Relaxed crystal structures

AlPO4 (P3121), relaxed in PBE:
{"group": "P3_121", "cell": {"a": 5.058, "c": 11.17}, "sites": [["Al", "3a", 0.473, 0, "1/3"], ["P", "3b", 0.4737, 0, "5/6"], ["O", "6c", 0.4167, 0.2802, 0.4014], ["O", "6c", 0.4173, 0.2471, 0.8882]]}

AlOF (Pmn21), relaxed in PBE:
{"group": "Pmn2_1", "cell": {"a": 2.764, "b": 4.856, "c": 4.927}, "sites": [["Al", "2a", 0, 0.3314, 0], ["O", "2a", 0, 0.5474, 0.295], ["F", "2a", 0, -0.0915, 0.6217]]}

LiAlO2 (P63mc), relaxed in PBE:
{"group": "P6_3mc", "cell": {"a": 2.82, "c": 19.336}, "sites": [["Al", "2a", 0, 0, 0], ["O", "2b", "2/3", "1/3", 0.0537], ["Li", "2b", "1/3", "2/3", 0.1229], ["O", "2a", 0, 0, 0.1947], ["Al", "2b", "2/3", "1/3", 0.2474], ["O", "2b", "1/3", "2/3", 0.3013], ["Li", "2a", 0, 0, 0.3701], ["O", "2b", "2/3", "1/3", 0.4464]]}

AlBO3 (I-4m2), relaxed in PBE:
{"group": "I-4m2", "cell": {"a": 2.627, "c": 10.923}, "sites": [["Al", "2a", 0, 0, 0], ["B", "2c", 0, 0.5, 0.25], ["O", "2b", 0, 0, 0.5], ["O", "4e", 0, 0, 0.1766]]}

BeAl2O4 (P-4), relaxed in PBE:
{"group": "P-4", "cell": {"a": 4.554, "c": 2.875}, "sites": [["Be", "1a", 0, 0, 0], ["Al", "2g", 0, 0.5, 0.7159], ["O", "4h", 0.2796, 0.8195, 0.7718]]}
